Relaxed structures from a DFT study of interstitial O near the interface of amorphous HfO2 on amorphous InGaZnO4

They can include metastable forms and reference structures, such as a clean host or a free molecule. Learned potentials proposed many of the starting structures, and made any amorphous part.

A periodic cell (Ga40Hf80In40O321Zn40, charge +1, net moment 1 μB), relaxed in HSE06:
521
Lattice="11 11 0 -11 11 0 0 0 26.3517" pbc="T T T"
O 7.898 12.032 0.043
O -3.073 12.055 0.047
O -4.92 8.395 0.083
O 6.072 8.407 0.092
In -9.278 9.313 0.24
In 1.722 9.322 0.257
O 4.369 5.75 0.447
O 4.372 16.72 0.435
O -5.808 11.081 0.48
O 5.18 11.095 0.486
Ga 0.869 4.329 0.746
O -7.558 8.28 0.661
O 3.44 8.292 0.684
Ga 0.863 15.327 0.715
In -1.474 2.149 0.899
O -0.612 5.603 0.892
In -1.408 13.105 0.928
O -0.612 16.6 0.865
Zn -5.774 13.018 1.029
Zn 5.238 13.03 1.021
O 0.198 7.978 1.13
O 0.193 18.97 1.112
O -3.335 9.779 1.505
O 7.67 9.775 1.502
Zn -4.018 7.491 1.592
Zn 6.981 7.48 1.583
O -3.811 5.418 1.699
O -3.808 16.406 1.677
In -6.164 9.565 1.818
In 4.846 9.573 1.823
O -10.253 10.29 1.847
In -1.295 9.552 1.881
O 0.75 10.299 1.862
In -9.117 12.033 1.937
In 1.898 12.035 1.936
In -1.292 20.543 1.859
O 0.793 2.853 2.022
O 1.848 5.384 1.983
Zn -3.725 11.592 2.046
O 0.758 13.827 1.984
O 1.843 16.362 1.97
Zn 7.279 11.585 2.06
Ga -1.998 5.509 2.236
In 3.634 6.615 2.23
O -7.353 13.137 2.222
O 3.656 13.15 2.214
Ga -1.995 16.499 2.213
In 3.637 17.601 2.203
O -2.209 7.451 2.304
O -2.214 18.44 2.303
O -4.376 13.408 2.382
O 6.636 13.417 2.366
Ga 0.646 17.759 2.448
Ga 0.648 6.771 2.47
O -1.756 3.664 2.639
O 9.264 11.865 2.644
O -1.758 14.653 2.632
O -1.731 11.841 2.657
O -5.642 7.751 2.766
O 5.366 7.754 2.77
O -7.798 10.428 2.831
O 3.21 10.441 2.836
Zn 2.943 3.767 2.911
Zn 2.954 14.781 2.894
Zn -4.803 15.21 2.921
Zn 6.204 15.208 2.932
O 1.979 7.831 3.124
O 1.979 18.818 3.098
O -5.141 10.838 3.383
O 5.863 10.846 3.39
O 4.497 4.893 3.458
O 4.504 15.891 3.458
O -0.538 5.931 3.637
Ga -9.381 9.602 3.565
Ga 1.631 9.619 3.581
O -0.537 16.918 3.617
Zn -6.76 11.912 3.718
Zn 4.244 11.925 3.723
In 0.105 3.856 3.805
Zn -2.851 13.45 3.849
In 0.107 14.845 3.79
O -0.689 9.291 3.932
Zn 8.159 13.456 3.857
O -0.689 20.291 3.914
O -9.784 11.607 4.089
O 1.225 11.61 4.104
O -3.334 5.999 4.535
In -1.881 7.602 4.522
O -3.341 17.001 4.53
In -1.884 18.6 4.503
O 1.992 4.034 4.595
In -0.801 11.37 4.601
In 10.189 11.373 4.582
O 1.995 15.02 4.575
In -5.205 7.202 4.737
In 5.804 7.208 4.74
Ga -4.149 10.387 4.833
Ga 6.847 10.391 4.848
O 3.695 6.866 4.932
O 3.685 17.85 4.924
O -3.708 8.657 4.968
O 7.296 8.663 4.973
O -4.234 14.296 5.018
O 6.768 14.294 5.03
O -0.806 2.648 5.191
O -2.82 11.682 5.226
O 8.174 11.691 5.224
O -0.786 13.631 5.187
O -8.957 9.421 5.418
O 2.066 9.445 5.433
O -7.26 12.691 5.396
O 3.742 12.699 5.403
In 3.635 4.869 5.537
In 3.636 15.854 5.53
Ga -3.745 4.83 5.896
Ga -3.75 15.828 5.887
Ga -7.995 8.024 6.114
Ga 3.012 8.039 6.125
In -8.989 11.619 6.075
In 2.022 11.619 6.096
Zn -5.573 13.169 6.057
Zn 5.425 13.176 6.075
O -5.366 5.636 6.293
O 5.635 5.639 6.298
O -5.019 11.1 6.304
O 5.976 11.107 6.318
O -1.076 18.493 6.442
O -1.086 7.506 6.468
O -0.037 10.739 6.496
O -0.044 21.743 6.471
O -6.245 8.49 6.688
O 4.755 8.506 6.71
Zn 0.39 19.788 6.733
Zn 0.39 8.79 6.768
Ga -0.381 3.056 6.94
Ga -0.363 14.035 6.936
Ga -3.269 11.98 7.082
Ga 7.727 11.994 7.084
O 0.053 4.769 7.431
O -2.688 4.907 7.407
O 1.825 7.43 7.367
Ga -6.124 10.161 7.442
O 0.07 15.752 7.397
O -2.681 15.901 7.39
O 1.827 18.41 7.361
O 3.288 4.511 7.545
Ga 4.878 10.173 7.472
O 3.3 15.481 7.54
O 0.99 1.925 7.568
Ga -1.253 6.099 7.592
O 1 12.915 7.608
Ga -1.236 17.079 7.556
Zn -5.449 6.987 7.712
Zn 5.555 6.995 7.712
O -7.871 10.704 7.673
O 3.134 10.724 7.715
O -4.527 13.258 7.686
O 6.462 13.259 7.713
O -1.822 2.183 7.768
O -1.809 13.171 7.764
O 8.447 10.591 8.028
Zn 1.747 16.588 8.047
Zn 1.735 5.61 8.068
O -2.553 10.598 8.066
In -0.613 11.375 8.424
In 10.383 11.375 8.399
O -3.84 7.306 8.703
O 7.165 7.329 8.696
O 0.603 9.538 8.842
O 0.597 20.521 8.793
In -3.224 3.474 8.933
In -3.213 14.468 8.911
O -5.262 10.429 9.007
O 5.75 10.444 9.033
Zn 2.032 2.286 9.114
Ga 4.203 4.558 9.228
O 4.483 6.463 9.219
Ga -8.632 10.014 9.233
Zn 2.022 13.264 9.175
Ga 4.197 15.55 9.231
O 4.462 17.458 9.207
O -0.793 6.683 9.336
In -3.473 9.219 9.266
In 7.544 9.24 9.265
Ga 2.377 10.023 9.277
O -0.777 17.636 9.304
Zn -5.523 12.379 9.453
Zn 5.48 12.394 9.486
O -7.061 13.708 9.532
O 3.92 13.709 9.592
O -4.902 15.521 9.978
O 6.074 15.518 9.989
Ga -0.123 19.303 9.991
O 2.378 5.418 10.076
Ga -0.118 8.336 10.063
O -7.406 8.93 10.05
O 3.626 8.94 10.063
O 2.373 16.382 10.068
O -8.875 11.497 10.225
O 2.143 11.494 10.296
O 10.072 11.876 10.347
O -3.859 12.982 10.273
O 7.145 12.998 10.315
O -0.908 11.91 10.377
In -4.735 6.638 10.549
In 6.294 6.642 10.532
Ga 3.134 7.151 10.507
Ga 3.118 18.135 10.492
O -2.056 3.997 10.642
O -1.74 9.04 10.591
O -2.031 14.97 10.631
O -1.721 20.001 10.559
Ga -1.435 5.726 10.797
Ga -1.408 16.694 10.777
O 1.356 2.79 10.885
O 1.326 13.767 10.959
O 1.34 18.862 11.023
O 1.373 7.904 11.066
O -4.549 8.791 11.075
O 6.493 8.81 11.096
Ga -6.12 9.823 11.166
Ga 4.907 9.836 11.189
O -6.033 11.656 11.295
In -2.67 11.727 11.343
O 4.991 11.671 11.329
In 8.346 11.758 11.395
Zn -10.365 11.626 11.509
In -7.649 12.893 11.538
Ga 1.669 4.434 11.587
O -2.885 6.477 11.622
Zn 0.63 11.636 11.556
In 3.359 12.882 11.607
Ga 1.669 15.435 11.592
O -2.857 17.447 11.6
Zn -4.188 14.427 11.662
Zn 6.748 14.421 11.706
O -6.531 6.734 11.804
O 4.511 6.765 11.811
O -0.029 5.257 11.882
O -0.024 16.234 11.909
O 3.457 3.958 12.15
O 3.396 14.961 12.242
In -1.186 3.312 12.511
In -2.457 8.482 12.511
In -1.133 14.286 12.514
In -2.466 19.467 12.478
O 0.298 9.967 12.569
O 0.355 20.986 12.604
Ga 4.43 5.29 12.844
O -6.752 9.435 12.878
O 4.292 9.443 12.898
O -3.053 10.54 12.942
O -3.051 13.222 12.863
O 7.873 13.218 12.939
Ga 4.401 16.301 12.904
Ga 0.989 19.313 12.886
Ga 1.04 8.331 12.951
O 8.127 10.523 12.985
O -0.314 1.558 13.056
O -4.82 15.592 13.124
O -8.512 12.067 13.231
O -0.258 12.564 13.185
O 6.122 15.583 13.156
O -0.629 7.511 13.345
O -0.657 18.506 13.345
O 2.596 12.062 13.351
O 1.106 3.939 13.536
O 2.001 6.729 13.477
O 1.984 17.808 13.481
Zn -3.323 5.876 13.719
Zn 5.591 8.407 13.745
O 1.047 14.931 13.651
Zn -3.241 16.845 13.699
Zn -5.419 8.511 13.797
O -1.685 4.726 13.949
O -3.765 7.728 13.877
O 7.261 7.66 13.856
Zn 10.177 10.742 13.898
Zn -7.951 10.383 14.002
Zn -0.703 10.715 13.964
O -1.684 15.662 14.019
Hf 0.233 5.757 14.104
Zn 3.236 10.372 14.18
Hf 0.228 16.782 14.151
Hf 1.271 2.134 14.428
Hf -3.631 11.963 14.53
Hf 1.36 13.132 14.499
O 4.292 5.594 14.677
Hf 7.337 12.039 14.66
O 4.277 16.659 14.734
O 1.853 8.873 14.763
O -5.342 13.254 14.834
O 1.839 19.956 14.85
O 5.537 13.301 15.073
Hf 3.035 7.196 15.294
O -2.106 10.855 15.306
Hf -5.345 15.226 15.263
Hf 3.005 18.279 15.315
O 8.891 10.957 15.372
Hf 5.623 15.283 15.402
O 4.745 8.277 15.504
O -10.425 11.337 15.495
O 0.587 11.32 15.533
O -0.301 2.862 15.562
O -6.299 8.415 15.553
O -3.692 5.218 15.684
O 5.998 10.869 15.731
O -2.664 13.34 15.698
O -4.974 10.915 15.775
O 8.222 13.383 15.843
O -8.239 13.588 15.76
O 1.658 16.769 15.802
O 1.755 5.63 15.869
O -0.726 6.001 15.908
O -7.718 11.016 15.932
O 2.79 13.646 15.891
O -0.058 13.768 15.914
O -3.77 16.201 15.879
O -0.793 16.985 15.94
Hf -1.823 4.291 16.114
O 3.215 10.816 16.087
Hf -1.76 15.215 16.183
Hf -1.124 12.12 16.535
Hf 4.486 12.265 16.544
Hf -6.314 12.502 16.511
Hf -1.087 1.238 16.564
Hf 1.307 9.744 16.719
Hf 1.163 20.752 16.76
O -3.427 7.842 16.931
O 7.621 7.947 16.852
Hf -4.966 9.131 17.022
Hf 6 9.135 16.977
O -6.055 14.651 16.999
O -0.164 8.225 17.143
O -0.201 19.235 17.132
O 2.434 7.853 17.167
O 2.389 18.861 17.199
O 5.381 15.307 17.345
Hf 0.654 6.385 17.443
Hf 1.982 3.453 17.452
Hf 0.627 17.392 17.455
O 0.92 1.671 17.624
O 0.026 4.239 17.577
Hf 1.788 14.314 17.565
O -0.047 15.31 17.658
O -0.66 10.563 17.773
O 10.299 10.569 17.791
O -2.58 4.624 17.946
O -5.796 7.483 18.025
O 5.26 7.504 18.018
O 5.845 12.497 18.042
O -2.547 15.6 17.96
Hf -4.008 17.161 17.978
Hf -4.178 6.082 18.12
Hf -1.951 8.669 18.127
O -5.078 12.457 18.069
Hf -1.968 19.764 18.114
O -3.412 10.091 18.317
O 7.54 10.129 18.332
O -8.798 10.246 18.347
O -1.688 12.922 18.306
O -7.59 13.181 18.326
O 3.468 13.264 18.304
O -1.66 1.93 18.375
O 2.143 10.237 18.409
O 4.91 10.024 18.537
O 2.198 5.201 18.604
O -6.047 9.996 18.577
O 2.146 16.139 18.569
O 1.003 12.94 18.721
O 0.964 2.22 18.965
Hf -7.453 8.483 19.018
Hf 3.566 8.464 19.028
Hf -5.753 14.17 19.147
O -2.813 7.135 19.247
Hf 5.244 14.234 19.167
O -5.058 16.04 19.174
O -2.779 18.173 19.201
Hf -1.062 3.735 19.268
O -0.376 6.059 19.303
Hf -1.12 14.701 19.299
O -0.376 17.115 19.341
O -5.112 5.262 19.697
O 1.665 7.76 19.703
Hf -4.667 11.215 19.745
Hf 6.275 11.255 19.709
Hf -1.14 11.376 19.652
Hf 9.8 11.387 19.711
Hf 2.594 11.796 19.718
O 1.669 18.763 19.725
Hf -8.343 11.758 19.757
O -0.98 9.088 19.914
O -0.998 20.113 19.925
O -4.147 13.443 20.231
O 6.834 13.478 20.196
Hf 1.401 5.782 20.393
O -6.41 12.245 20.415
O 4.563 12.26 20.402
Hf 1.406 16.756 20.385
O -2.3 4.678 20.528
O -2.33 15.696 20.522
O -7.968 9.893 20.631
O 3.029 9.88 20.632
O -10.373 11.169 20.624
O 4.227 7.492 20.677
O -6.73 7.579 20.684
O -2.816 11.03 20.726
O 8.121 11.067 20.748
O 0.617 11.159 20.674
O 0.443 15.028 20.743
O -1.232 2.15 20.818
O 0.453 4.049 20.771
O -1.213 13.129 20.752
O 4.177 14.831 20.794
O -6.693 14.869 20.837
Hf -1.731 6.569 20.942
Hf -1.724 17.587 20.931
Hf 0.822 9.095 21.046
Hf 0.807 20.101 21.061
O -8.668 13.02 21.385
O 2.304 12.998 21.394
O -4.965 9.919 21.46
O 5.996 9.906 21.452
Hf 4.695 16.707 21.585
Hf -3.454 3.533 21.747
O 0.148 7.041 21.738
Hf -3.502 14.569 21.746
Hf 4.557 5.733 21.775
O 0.154 18.023 21.757
Hf 0.442 2.263 21.912
O -3.029 7.787 21.865
Hf 0.426 13.237 21.9
O -3.024 18.807 21.854
O 2.558 16.919 22
O 2.475 5.886 22.072
O -4.512 16.284 22.163
O -4.465 5.206 22.276
Hf -6.777 9.197 22.273
Hf 4.186 9.241 22.286
Hf -3.04 9.739 22.343
Hf 7.914 9.757 22.344
Hf 4.144 13.331 22.331
Hf -6.845 13.324 22.356
O -0.89 20.578 22.533
O 2.091 8.672 22.618
O -0.888 9.554 22.557
O 2.106 19.67 22.607
O -2.088 16.579 22.845
O -2.046 5.589 22.867
O -6.931 11.214 22.85
O 4.036 11.218 22.862
O 6.172 13.412 22.889
O -4.831 13.465 22.937
O -5.873 7.379 23.102
O 5.062 7.392 23.13
O -2.261 13.874 23.201
O 4.17 15.279 23.213
O -2.297 2.892 23.284
O 4.124 4.283 23.276
O 0.636 0.817 23.462
Hf 1.5 6.979 23.505
O 0.632 11.811 23.472
O 0.423 14.388 23.547
Hf 1.548 17.95 23.457
O 0.409 3.391 23.567
Hf -3.746 6.717 23.57
Hf -3.755 17.731 23.556
O -2.468 11.123 23.96
O 8.513 11.101 23.962
O -3.699 8.769 24.08
O 7.258 8.763 24.067
O -7.735 13.087 24.309
O 3.271 13.116 24.311
Hf -1.302 15.395 24.33
Hf -1.314 4.399 24.38
Hf -0.59 10.412 24.371
Hf 10.399 10.419 24.358
O -7.009 9.253 24.501
O 3.962 9.274 24.526
O 0.069 6.022 24.615
O -4.864 11.317 24.594
O 6.124 11.303 24.588
Hf -3.623 12.959 24.554
Hf 7.305 12.988 24.59
O 0.088 17.013 24.571
O 2.935 6.363 24.727
O 2.964 17.329 24.7
O -5.104 5.826 24.893
O 0.618 8.623 24.905
Hf -6.863 11.226 24.882
Hf 4.13 11.242 24.896
O -5.109 16.844 24.88
O 0.624 19.625 24.883
Hf 1.21 2.041 25.033
Hf 1.212 13.05 25.024
Hf 3.987 4.362 25.248
Hf 3.998 15.346 25.175
O -2.505 17.376 25.224
O -2.512 6.337 25.261
Hf -6.412 7.407 25.332
Hf 4.576 7.429 25.345
O -2.791 14.619 25.526
O -2.761 3.586 25.638
O 5.562 14.068 25.746
Hf -3.713 10.009 25.774
Hf 7.292 10.01 25.767
O -5.471 14.108 25.806
Hf -0.839 18.271 25.842
O -0.21 0.789 25.911
Hf -0.86 7.274 25.885
O -1.692 9.248 25.876
O -0.193 11.779 25.922
O -0.282 14.314 25.939
O -1.693 20.241 25.856
O -0.258 3.32 25.963
O 2.254 3.674 26.036
O 2.246 14.692 26.003
O -8.617 11.366 26.125
O 2.383 11.382 26.133
Zn -4.173 15.787 26.239
Zn -4.157 4.807 26.258
